Relaxed point defects in CdSrCaF6 (P4/nmm)

Each is one defect in a periodic cell, named by the atoms that it adds and removes. Nearby atoms may have rearranged, and its site needn't be the most stable one. Unless it was free, the lattice is the bulk crystal's, which may come from another functional.

Cd in place of one F atom (Ca10Cd11F59Sr10, charge +1), loosely relaxed in r2SCAN:
90
Lattice="-3.9087 -7.8174 0 -7.8174 3.9087 0 3.9087 0 -16.6892" pbc="T T T"
F -2.982 -4.866 -16.686
F -1.052 -6.797 -16.649
F -0.888 -2.98 -16.643
Cd 1.061 -2.928 -15.352
Cd -2.925 0.976 -15.362
Cd 0.914 0.971 -15.352
Cd -7.116 -2.933 -15.187
Cd -2.62 -2.936 -15.158
F -4.871 -2.934 -14.089
F -4.86 0.948 -14.054
F -0.984 1.007 -14.052
F -2.884 -4.862 -13.986
F -6.864 -1.008 -13.998
F -2.865 -0.976 -14
F 0.986 -0.975 -14.038
F -2.976 2.931 -14.006
F -1.108 -6.84 -13.924
F -0.81 -2.934 -13.912
Sr -4.885 -4.875 -12.518
Sr -4.872 -0.987 -12.522
Sr -0.935 -0.939 -12.472
Sr -4.909 2.896 -12.476
Sr -0.964 -4.89 -12.417
F -4.88 -2.931 -11.056
F -0.97 -6.861 -11.006
F -6.838 -4.89 -11.045
F -2.939 -4.881 -11.021
F -0.973 -2.911 -11.016
F -6.814 -0.986 -11.021
F -2.921 -0.971 -11.05
F 0.986 -0.974 -11.005
F -4.888 0.954 -11.043
F -0.967 1.003 -11.033
Ca -2.931 -6.835 -9.661
Ca -6.833 -2.94 -9.675
Ca -2.932 -2.927 -9.681
Ca -6.837 0.972 -9.668
Ca -2.932 0.978 -9.686
F -4.884 -2.934 -8.352
F -2.934 -0.977 -8.362
F -4.885 0.981 -8.355
F -6.838 -4.887 -8.346
F -2.935 -4.885 -8.337
F -8.792 -2.931 -8.328
F -0.978 -2.935 -8.347
F -6.845 -0.981 -8.346
F 0.979 -0.978 -8.34
F -0.982 0.976 -8.344
Ca -4.889 -4.887 -7.013
Ca -0.987 -4.889 -7.014
Ca -4.895 -0.978 -7.035
Ca -0.977 -0.979 -7.031
Ca -4.88 2.936 -7.016
F -4.918 -2.927 -5.659
F -1.005 -2.933 -5.677
F -6.851 -0.998 -5.668
F -2.94 -0.977 -5.692
F -4.874 0.976 -5.681
F -0.961 0.969 -5.656
F -6.839 2.947 -5.668
F -6.84 -4.892 -5.647
F -2.944 -4.884 -5.646
F -8.802 -2.933 -5.629
Sr -6.85 0.974 -4.275
Sr -2.931 -6.834 -4.172
Sr -6.86 -2.942 -4.169
Sr -2.977 -2.898 -4.223
Sr -2.903 0.945 -4.219
F -0.988 -2.779 -2.775
F -4.897 0.825 -2.773
F -6.857 -4.943 -2.688
F -2.944 -4.828 -2.698
F -2.94 -0.977 -2.66
F -6.881 -0.942 -2.7
F -6.823 2.893 -2.708
F -4.867 -6.822 -2.641
F -8.806 -2.93 -2.601
F -4.924 -2.95 -2.637
Cd -8.812 -5.182 -1.512
Cd -8.809 -0.682 -1.52
Cd -4.893 -4.888 -1.326
Cd -4.885 -1.051 -1.337
Cd -0.986 -0.904 -1.34
F -2.87 -4.906 -0.01
Cd -8.76 -2.933 -0.008
F -6.859 -1.043 -0.002
F -2.928 -0.979 -0.005
F -4.93 0.89 -0.042
F -8.742 1.057 -0.045
F -6.818 2.978 -0.011

Cd in place of one F atom (Ca10Cd11F59Sr10, charge +3), loosely relaxed in r2SCAN:
90
Lattice="-3.9087 -7.8174 0 -7.8174 3.9087 0 3.9087 0 -16.6892" pbc="T T T"
F -0.904 -6.628 -16.681
F -3.075 -4.766 -16.668
F -0.702 -3.095 -16.666
F 1.011 -0.923 -16.68
F -1.067 0.85 -16.678
F -6.312 -4.42 -16.571
F -6.175 -1.273 -16.554
Cd 0.962 0.978 -15.263
Cd -2.757 -2.961 -15.19
Cd 1.06 -2.891 -15.237
Cd -2.852 0.951 -15.207
Cd -6.874 -2.901 -14.94
F -4.793 -2.933 -14.155
F -4.851 0.96 -14.072
F -1.028 -6.845 -13.974
F -2.878 -4.901 -14.031
F -0.89 -2.918 -13.982
F -2.872 -0.977 -14.028
F 1.005 -0.963 -14.027
F -6.846 -0.917 -13.976
F -0.93 0.99 -14.014
F -2.936 2.89 -13.985
Sr -4.85 -4.889 -12.474
Sr -4.844 -0.974 -12.484
Sr -0.979 -4.869 -12.419
Sr -0.942 -0.965 -12.447
Sr -4.896 2.906 -12.442
F -6.824 -4.883 -11.056
F -4.881 -2.928 -11.078
F -6.814 -0.986 -11.05
F -0.977 -6.847 -11.026
F -2.93 -4.884 -11.021
F -0.975 -2.921 -11.021
F -2.915 -0.976 -11.046
F 0.989 -0.982 -11.011
F -4.88 0.959 -11.049
F -0.967 0.991 -11.034
Ca -2.941 -6.845 -9.667
Ca -6.85 -2.932 -9.697
Ca -2.944 -2.933 -9.69
Ca -6.843 0.967 -9.684
Ca -2.936 0.972 -9.696
F -6.868 -4.89 -8.373
F -4.908 -2.936 -8.373
F -0.995 -2.944 -8.357
F -6.865 -0.984 -8.362
F -2.961 -0.988 -8.365
F -4.896 0.966 -8.367
F -0.998 0.967 -8.351
F -2.957 -4.889 -8.348
F -8.81 -2.937 -8.327
F 0.954 -0.99 -8.341
Ca -4.937 -4.874 -7.091
Ca -0.994 -4.879 -7.078
Ca -4.92 -0.99 -7.075
Ca -1.025 -1.007 -7.088
Ca -4.9 2.912 -7.084
F -6.886 -4.887 -5.67
F -2.987 -4.883 -5.685
F -4.948 -2.943 -5.667
F -1.026 -2.946 -5.662
F -6.884 -0.983 -5.67
F -2.974 -1.008 -5.682
F -4.929 0.972 -5.695
F -1.043 0.965 -5.692
F -6.882 2.92 -5.674
F -8.829 -2.933 -5.62
Sr -3.007 -6.84 -4.41
Sr -3.003 -2.946 -4.266
Sr -3 0.945 -4.298
Sr -6.864 0.974 -4.286
Sr -6.874 -2.925 -4.248
F -6.928 -4.926 -2.749
F -4.946 -2.942 -2.67
F -1.019 -2.889 -2.743
F -6.811 -0.963 -2.727
F -3.03 -0.988 -2.715
F -4.938 0.901 -2.718
F -4.898 -6.822 -2.62
F -2.956 -4.929 -2.586
F -6.905 3.025 -2.536
F -8.758 -2.929 -2.208
Cd -8.706 -5.187 -1.38
Cd -5.186 -4.724 -1.371
Cd -1.218 -1.052 -1.436
Cd -10.799 -2.836 -1.302
Cd -4.884 -1.048 -1.333
Cd -8.508 -0.695 -1.349
F -6.796 -1.291 -0.024
F -8.462 1.196 -0.044

Cd in place of one F atom (Ca10Cd11F59Sr10, charge -1), loosely relaxed in r2SCAN:
90
Lattice="-3.9087 -7.8174 0 -7.8174 3.9087 0 3.9087 0 -16.6892" pbc="T T T"
F 0.788 -4.644 -16.655
F -4.98 0.985 -16.661
F -1.002 -2.747 -16.641
F -3.258 -1.15 -16.591
F -3.132 2.747 -16.631
F -2.443 -4.81 -16.371
F -1.163 0.346 -16.385
Cd 0.929 -2.805 -15.355
Cd 0.947 0.999 -15.36
Cd -2.888 -2.902 -15.265
Cd -6.953 -2.761 -15.308
Cd -3.035 0.95 -15.325
F -1.035 -6.753 -13.99
F -4.849 -2.844 -14.015
F 0.963 -0.899 -14.002
F -4.926 1.041 -13.978
F -2.975 3.042 -13.968
F -2.959 -4.796 -13.869
F -0.973 -2.852 -13.95
F -6.876 -0.886 -13.941
F -2.931 -0.894 -13.935
F -0.982 1.078 -13.936
Sr -4.928 -4.804 -12.527
Sr -1.009 -4.809 -12.492
Sr -4.904 -0.918 -12.524
Sr -0.983 -0.888 -12.515
Sr -4.906 2.994 -12.529
F -0.994 -6.781 -11.034
F -6.875 -4.831 -11.017
F -2.961 -4.826 -10.996
F -4.911 -2.863 -11.022
F -0.99 -2.858 -11.015
F -6.857 -0.927 -11.011
F -2.947 -0.925 -11.026
F 0.967 -0.92 -11.026
F -4.904 1.035 -11.039
F -0.996 1.049 -11.019
Ca -2.947 -6.791 -9.696
Ca -6.859 -2.891 -9.69
Ca -2.947 -2.885 -9.695
Ca -6.848 1.019 -9.699
Ca -2.946 1.019 -9.7
F -6.847 -4.853 -8.365
F -8.808 -2.903 -8.373
F -4.897 -2.902 -8.362
F -0.984 -2.913 -8.363
F -6.849 -0.944 -8.352
F -2.939 -0.942 -8.368
F 0.973 -0.945 -8.369
F -4.897 1.002 -8.373
F -0.988 1.002 -8.373
F -2.937 -4.847 -8.35
Ca -4.889 -4.865 -7.029
Ca -0.984 -4.877 -7.013
Ca -4.898 -0.957 -7.022
Ca -0.97 -0.979 -7.044
Ca -4.889 2.943 -7.021
F -6.836 -4.887 -5.717
F -2.94 -4.895 -5.693
F -8.793 -2.933 -5.721
F -4.888 -2.92 -5.698
F -0.982 -2.936 -5.69
F -6.844 -0.973 -5.685
F -2.923 -1.01 -5.729
F -4.882 0.986 -5.714
F -0.955 0.964 -5.746
F -6.845 2.905 -5.705
Sr -2.868 0.93 -4.273
Sr -2.945 -6.875 -4.207
Sr -2.939 -2.951 -4.203
Sr -6.838 -2.924 -4.189
Sr -6.861 0.966 -4.169
F -6.587 -4.928 -2.881
F -8.807 -2.883 -2.881
F -4.843 0.612 -2.938
F -4.873 -6.89 -2.731
F -2.997 -4.896 -2.743
F -1.005 -2.988 -2.709
F -4.869 -2.924 -2.712
F -2.842 -1.023 -2.744
F -6.918 2.907 -2.738
F -6.897 -0.995 -2.644
Cd -4.855 -4.91 -1.359
Cd -4.927 -1.098 -1.388
Cd -0.976 -0.988 -1.355
Cd -8.93 -0.857 -1.295
Cd -4.265 2.027 -1.213
Cd -9.28 -3.522 -0.663
F -4.872 -6.883 -0.038
F -2.869 -0.94 -0.044

Cd in place of one F atom (Ca10Cd11F59Sr10, charge +2, atomic moments summing to 0.6 μB), loosely relaxed in r2SCAN:
90
Lattice="-3.9087 -7.8174 0 -7.8174 3.9087 0 3.9087 0 -16.6892" pbc="T T T"
F -3.116 -4.716 -16.676
F 0.975 -0.983 -16.672
F -1.046 0.838 -16.682
F -1.014 -6.665 -16.645
F -0.765 -3.074 -16.648
F -6.316 -4.509 -16.545
F -6.213 -1.196 -16.525
Cd 1.064 -2.92 -15.272
Cd 0.959 0.967 -15.287
Cd -2.769 -2.951 -15.211
Cd -2.854 0.977 -15.242
Cd -6.894 -2.905 -14.977
F -4.806 -2.927 -14.123
F -2.885 -4.897 -14.009
F -0.902 -2.923 -13.959
F -2.873 -0.961 -14.016
F 1.004 -0.98 -14.008
F -4.851 0.963 -14.039
F -0.931 0.993 -14.001
F -1.029 -6.846 -13.928
F -6.847 -0.928 -13.937
F -2.938 2.894 -13.944
Sr -4.856 -4.883 -12.477
Sr -4.849 -0.976 -12.488
Sr -0.938 -0.962 -12.459
Sr -0.975 -4.876 -12.42
Sr -4.897 2.91 -12.441
F -4.877 -2.926 -11.062
F -0.978 -6.847 -11.007
F -6.824 -4.884 -11.037
F -2.931 -4.88 -11.008
F -0.976 -2.918 -11.008
F -6.815 -0.982 -11.029
F -2.912 -0.974 -11.037
F 0.986 -0.983 -10.999
F -4.88 0.958 -11.031
F -0.965 0.991 -11.028
Ca -2.937 -6.843 -9.67
Ca -6.845 -2.932 -9.698
Ca -2.942 -2.929 -9.685
Ca -6.841 0.967 -9.681
Ca -2.931 0.975 -9.693
F -6.858 -4.888 -8.368
F -4.903 -2.934 -8.368
F -0.991 -2.941 -8.356
F -6.858 -0.983 -8.356
F -2.953 -0.984 -8.364
F -4.892 0.969 -8.363
F -0.993 0.969 -8.354
F -2.951 -4.887 -8.349
F -8.804 -2.934 -8.335
F 0.961 -0.987 -8.345
Ca -4.926 -4.876 -7.073
Ca -0.988 -4.875 -7.064
Ca -4.911 -0.987 -7.06
Ca -1.015 -1.002 -7.072
Ca -4.889 2.916 -7.074
F -6.872 -4.889 -5.679
F -2.97 -4.881 -5.7
F -8.814 -2.931 -5.658
F -4.941 -2.94 -5.673
F -1.014 -2.94 -5.674
F -6.873 -0.978 -5.678
F -2.964 -1.008 -5.691
F -4.914 0.972 -5.701
F -1.016 0.964 -5.704
F -6.862 2.925 -5.697
Sr -2.973 -6.836 -4.391
Sr -2.988 -2.952 -4.253
Sr -2.967 0.943 -4.287
Sr -6.859 0.987 -4.274
Sr -6.88 -2.925 -4.238
F -6.924 -4.921 -2.766
F -1.007 -2.87 -2.758
F -4.888 -6.83 -2.685
F -4.946 -2.947 -2.688
F -6.815 -0.959 -2.742
F -3.022 -0.999 -2.724
F -4.917 0.882 -2.743
F -2.929 -4.923 -2.637
F -6.852 3.006 -2.617
F -8.807 -2.918 -2.358
Cd -8.719 -5.177 -1.402
Cd -5.172 -4.749 -1.354
Cd -1.197 -1.026 -1.405
Cd -8.55 -0.708 -1.37
Cd -10.816 -2.843 -1.261
Cd -4.888 -1.062 -1.324
F -6.827 -1.266 -0.029
F -8.488 1.172 -0.029

One F vacancy (Ca20Cd20F119Sr20, charge +1), relaxed in r2SCAN:
179
Lattice="11.7262 3.9087 0 3.9087 -11.7262 0 3.9087 -3.9087 -16.6892" pbc="T T T"
F 8.973 -12.864 -16.678
F 6.909 -10.852 -16.687
F 14.557 -10.816 -16.684
F 18.529 -10.743 -16.673
F 8.796 -8.797 -16.686
F 12.672 -8.751 -16.686
F 16.569 -8.827 -16.684
F 14.66 -6.84 -16.686
F 16.646 -4.93 -16.683
F 8.618 -4.724 -16.681
F 10.789 -2.94 -16.675
F 14.762 -2.866 -16.683
F 12.704 -0.979 -16.686
Cd 8.804 -10.756 -15.357
Cd 16.56 -10.757 -15.356
Cd 12.678 -10.739 -15.354
Cd 4.914 -6.853 -15.353
Cd 16.61 -6.861 -15.359
Cd 8.788 -6.836 -15.359
Cd 12.709 -6.821 -15.361
Cd 12.759 -2.925 -15.356
Cd 8.651 -14.657 -15.285
Cd 8.941 -2.934 -15.285
F 6.842 -2.933 -14.323
F 8.763 -12.708 -14.02
F 12.727 -12.704 -14.031
F 10.74 -10.761 -14.047
F 6.839 -10.75 -14.037
F 14.641 -10.746 -14.029
F 18.504 -10.748 -13.987
F 8.796 -8.796 -14.032
F 12.698 -8.796 -14.032
F 16.6 -8.792 -14.028
F 6.852 -6.832 -14.048
F 10.754 -6.843 -14.043
F 14.658 -6.842 -14.025
F 4.865 -4.887 -14.033
F 8.827 -4.884 -14.025
F 12.718 -4.888 -14.031
F 16.623 -4.888 -14.03
F 10.814 -2.932 -13.989
F 14.678 -2.935 -14.028
F 12.705 -0.978 -14.03
Sr 10.747 -12.709 -12.564
Sr 6.844 -4.879 -12.567
Sr 6.814 -12.688 -12.506
Sr 6.845 -8.797 -12.528
Sr 10.749 -8.797 -12.53
Sr 14.65 -8.791 -12.522
Sr 10.776 -4.901 -12.511
Sr 14.668 -4.891 -12.523
Sr 10.765 -0.965 -12.508
Sr 14.645 -0.989 -12.508
F 8.799 -12.704 -11.054
F 10.747 -10.766 -11.06
F 6.846 -6.825 -11.069
F 4.898 -4.881 -11.06
F 8.791 -4.881 -11.061
F 6.841 -2.931 -11.104
F 8.786 -0.98 -11.058
F 6.838 -10.744 -11.02
F 14.659 -10.744 -11.031
F 4.895 -8.796 -11.033
F 8.797 -8.798 -11.038
F 12.697 -8.797 -11.035
F 16.601 -8.788 -11.02
F 10.753 -6.847 -11.035
F 14.66 -6.841 -11.024
F 12.715 -4.894 -11.027
F 2.927 -2.928 -11.033
F 10.754 -2.934 -11.037
F 14.66 -2.937 -11.032
F 12.705 -0.978 -11.018
Ca 8.796 -10.749 -9.682
Ca 12.702 -10.748 -9.684
Ca 4.893 -6.842 -9.689
Ca 8.796 -6.843 -9.69
Ca 12.708 -6.848 -9.67
Ca 16.611 -6.836 -9.665
Ca 4.884 -2.928 -9.694
Ca 8.798 -2.93 -9.697
Ca 12.707 -2.939 -9.673
Ca 12.701 0.983 -9.668
F 6.844 -6.844 -8.356
F 4.888 -4.884 -8.363
F 8.799 -4.885 -8.361
F 6.842 -2.927 -8.376
F 8.793 -0.978 -8.354
F 6.844 -10.751 -8.314
F 10.749 -10.749 -8.341
F 4.891 -8.793 -8.331
F 8.796 -8.795 -8.337
F 12.703 -8.798 -8.335
F 16.615 -8.793 -8.322
F 10.746 -6.841 -8.343
F 14.66 -6.843 -8.321
F 12.708 -4.89 -8.336
F 2.935 -2.928 -8.343
F 10.747 -2.933 -8.347
F 14.664 -2.936 -8.341
F 4.887 -0.976 -8.343
F 12.702 -0.978 -8.341
F 10.747 0.977 -8.337
Ca 6.842 -12.706 -6.992
Ca 6.846 -8.793 -6.995
Ca 10.749 -8.796 -6.996
Ca 14.657 -8.796 -6.989
Ca 2.929 -4.89 -7.015
Ca 6.847 -4.882 -7.027
Ca 10.754 -4.883 -7.009
Ca 14.661 -4.89 -6.992
Ca 6.84 -0.974 -7.005
Ca 10.745 -0.982 -7.007
F 6.845 -6.834 -5.659
F 4.89 -4.886 -5.675
F 8.798 -4.875 -5.664
F 2.931 -2.939 -5.651
F 6.845 -2.931 -5.67
F 8.791 -0.97 -5.651
F 12.702 -0.992 -5.654
F 6.842 -10.75 -5.585
F 10.733 -10.749 -5.623
F 4.897 -8.805 -5.627
F 8.793 -8.799 -5.63
F 12.702 -8.795 -5.639
F 16.618 -8.793 -5.623
F 10.757 -6.839 -5.649
F 14.676 -6.843 -5.612
F 12.705 -4.894 -5.641
F 10.749 -2.931 -5.649
F 14.656 -2.933 -5.65
F 4.883 -0.969 -5.633
F 10.745 0.972 -5.645
Sr 4.877 -6.825 -4.178
Sr 8.81 -6.813 -4.177
Sr 4.901 -2.946 -4.182
Sr 8.797 -2.922 -4.164
Sr 12.701 -2.942 -4.157
Sr 12.692 0.949 -4.172
Sr 8.794 0.979 -4.152
Sr 4.895 -10.752 -4.118
Sr 8.789 -10.746 -4.122
Sr 12.705 -6.843 -4.15
F 4.885 -8.77 -2.653
F 8.79 -8.762 -2.665
F 2.932 -6.856 -2.653
F 6.842 -6.775 -2.697
F 4.889 -4.884 -2.656
F 8.796 -4.871 -2.655
F 2.937 -2.996 -2.697
F 6.843 -2.912 -2.66
F 10.747 -2.932 -2.658
F 0.984 -1.01 -2.661
F 4.888 -0.999 -2.658
F 8.795 -0.971 -2.653
F 12.704 -8.796 -2.649
F 14.672 -6.852 -2.632
F 10.748 -6.837 -2.642
F 12.705 -4.893 -2.648
F 12.704 -0.992 -2.649
F 6.827 0.989 -2.637
F 10.751 0.972 -2.642
F 6.839 -10.748 -2.362
Cd 6.841 -8.649 -1.399
Cd 2.932 -1.122 -1.4
Cd 10.743 -8.803 -1.326
Cd 2.941 -4.94 -1.327
Cd 10.73 -4.881 -1.322
Cd 14.647 -4.912 -1.329
Cd 6.835 -4.831 -1.328
Cd 6.853 -0.951 -1.332
Cd 10.769 -0.983 -1.322
Cd 10.756 2.938 -1.325
F 8.633 -8.975 -0.007
F 6.849 -6.802 -0.009
F 2.927 -2.97 -0.01
F 6.773 -2.829 -0.003
F 8.84 -0.947 0.001
F 1.141 -0.798 -0.007

One interstitial F atom (Ca20Cd20F121Sr20, charge -1), relaxed in r2SCAN:
181
Lattice="11.7262 3.9087 0 3.9087 -11.7262 0 3.9087 -3.9087 -16.6892" pbc="T T T"
F 10.75 -6.841 -16.683
Cd 8.793 -10.72 -15.392
Cd 16.585 -10.749 -15.395
Cd 4.887 -6.867 -15.393
Cd 12.704 -6.841 -15.36
Cd 8.822 -2.929 -15.392
Cd 8.795 -14.657 -15.274
Cd 12.689 -10.762 -15.346
Cd 16.626 -6.853 -15.347
Cd 8.782 -6.826 -15.343
Cd 12.717 -2.918 -15.347
F 8.798 -12.587 -14.151
F 18.449 -10.744 -14.151
F 4.884 -5.001 -14.152
F 6.957 -2.935 -14.151
F 12.703 -12.691 -14.021
F 10.768 -10.757 -14.021
F 6.828 -10.748 -14.021
F 14.657 -10.743 -14.038
F 8.801 -8.794 -14.035
F 12.715 -8.789 -14.031
F 16.62 -8.775 -14.024
F 10.755 -6.852 -14.029
F 6.852 -6.838 -14.019
F 14.652 -6.829 -14.032
F 8.786 -4.903 -14.019
F 12.69 -4.89 -14.032
F 16.607 -4.886 -14.037
F 10.749 -2.937 -14.037
F 14.641 -2.923 -14.023
F 12.705 -0.989 -14.022
F 4.886 -2.932 -12.556
Sr 6.935 -12.79 -12.544
Sr 10.661 -12.799 -12.543
Sr 6.841 -8.793 -12.538
Sr 10.756 -8.815 -12.537
Sr 14.679 -8.787 -12.539
Sr 10.727 -4.893 -12.537
Sr 14.65 -4.865 -12.54
Sr 6.745 -4.797 -12.542
Sr 10.749 -0.977 -12.539
Sr 14.745 -0.88 -12.544
F 10.755 -10.759 -11.05
F 6.837 -10.749 -11.054
F 16.622 -8.786 -11.053
F 6.844 -6.837 -11.052
F 14.65 -2.921 -11.052
F 8.792 -0.974 -11.053
F 12.706 -0.982 -11.052
F 14.656 -10.744 -11.039
F 4.88 -8.796 -11.04
F 8.8 -8.792 -11.036
F 12.712 -8.794 -11.043
F 10.75 -6.848 -11.043
F 14.656 -6.832 -11.045
F 8.783 -4.892 -11.049
F 12.694 -4.887 -11.045
F 10.751 -2.935 -11.037
F 8.795 -12.599 -10.94
F 4.883 -4.989 -10.938
F 2.827 -2.928 -10.94
F 6.943 -2.932 -10.937
Ca 4.884 -2.931 -9.799
Ca 12.69 -10.764 -9.714
Ca 8.793 -10.728 -9.677
Ca 4.887 -6.861 -9.678
Ca 16.626 -6.853 -9.716
Ca 8.78 -6.826 -9.713
Ca 12.703 -6.84 -9.704
Ca 8.814 -2.931 -9.677
Ca 12.717 -2.918 -9.715
Ca 12.683 0.976 -9.677
F 12.699 -8.795 -8.351
F 10.749 -6.837 -8.35
F 14.657 -6.843 -8.355
F 12.706 -4.886 -8.351
F 14.641 -10.751 -8.338
F 6.841 -10.746 -8.345
F 10.752 -10.744 -8.34
F 4.887 -8.812 -8.342
F 8.795 -8.777 -8.337
F 16.607 -8.792 -8.346
F 6.84 -6.845 -8.34
F 4.884 -4.887 -8.316
F 8.801 -4.888 -8.339
F 2.931 -2.932 -8.318
F 6.841 -2.932 -8.314
F 10.766 -2.931 -8.336
F 14.656 -2.938 -8.341
F 4.889 -0.978 -8.318
F 8.799 -0.977 -8.34
F 12.7 -0.978 -8.34
Ca 6.852 -12.715 -7.016
Ca 6.843 -8.795 -7.005
Ca 10.749 -8.794 -7.01
Ca 14.655 -8.794 -7.014
Ca 2.943 -4.876 -7.011
Ca 6.827 -4.874 -7.012
Ca 10.751 -4.886 -7.01
Ca 14.658 -4.888 -7.013
Ca 6.829 -0.989 -7.011
Ca 10.751 -0.977 -7.002
F 10.751 -10.75 -5.651
F 6.846 -10.75 -5.662
F 4.887 -8.792 -5.659
F 12.702 -8.794 -5.654
F 16.612 -8.8 -5.664
F 10.749 -6.841 -5.653
F 14.654 -6.84 -5.664
F 12.702 -4.886 -5.654
F 14.659 -2.933 -5.652
F 8.798 -8.795 -5.647
F 6.842 -6.839 -5.65
F 4.886 -4.882 -5.631
F 8.795 -4.885 -5.649
F 2.935 -2.933 -5.631
F 6.839 -2.932 -5.628
F 10.749 -2.932 -5.645
F 4.886 -0.981 -5.631
F 8.796 -0.98 -5.647
F 12.705 -0.979 -5.649
F 10.749 0.978 -5.648
Sr 4.889 -10.752 -4.172
Sr 8.796 -10.753 -4.156
Sr 4.887 -6.839 -4.156
Sr 8.793 -6.839 -4.154
Sr 12.704 -6.839 -4.158
Sr 8.793 -2.932 -4.153
Sr 12.708 -2.932 -4.155
Sr 8.794 0.977 -4.154
Sr 12.705 0.978 -4.156
Sr 4.885 -2.93 -4.142
F 6.841 -10.749 -2.692
F 4.887 -8.796 -2.694
F 8.796 -8.795 -2.666
F 12.704 -8.793 -2.667
F 2.933 -6.839 -2.664
F 6.843 -6.84 -2.661
F 10.75 -6.838 -2.665
F 14.658 -6.839 -2.696
F 4.889 -4.888 -2.656
F 8.799 -4.885 -2.66
F 12.705 -4.886 -2.665
F 2.928 -2.933 -2.655
F 6.844 -2.934 -2.652
F 10.75 -2.93 -2.661
F 0.977 -0.976 -2.691
F 4.888 -0.976 -2.653
F 8.793 -0.978 -2.66
F 12.701 -0.978 -2.663
F 6.841 0.976 -2.663
F 10.749 0.977 -2.663
Cd 6.83 -8.805 -1.319
Cd 10.748 -8.794 -1.325
Cd 2.931 -4.886 -1.321
Cd 6.845 -4.884 -1.313
Cd 10.749 -4.882 -1.316
Cd 14.671 -4.897 -1.32
Cd 2.92 -0.965 -1.315
Cd 6.842 -0.981 -1.312
Cd 10.746 -0.977 -1.316
Cd 10.761 2.945 -1.32
F 6.832 -10.747 -0.047
F 4.887 -8.804 -0.047
F 8.801 -8.791 -0.012
F 12.696 -8.796 -0.013
F 2.929 -6.833 -0.013
F 6.844 -6.832 -0.009
F 10.736 -6.839 -0.01
F 14.668 -6.84 -0.048
F 4.887 -4.872 -0.005
F 8.796 -4.886 0
F 12.698 -4.881 -0.012
F 2.934 -2.938 -0.008
F 10.75 -2.93 0
F 0.977 -0.966 -0.046
F 4.894 -0.98 -0.005
F 8.795 -0.977 0.001
F 12.701 -0.99 -0.008
F 6.854 0.978 -0.009
F 10.745 0.972 -0.011
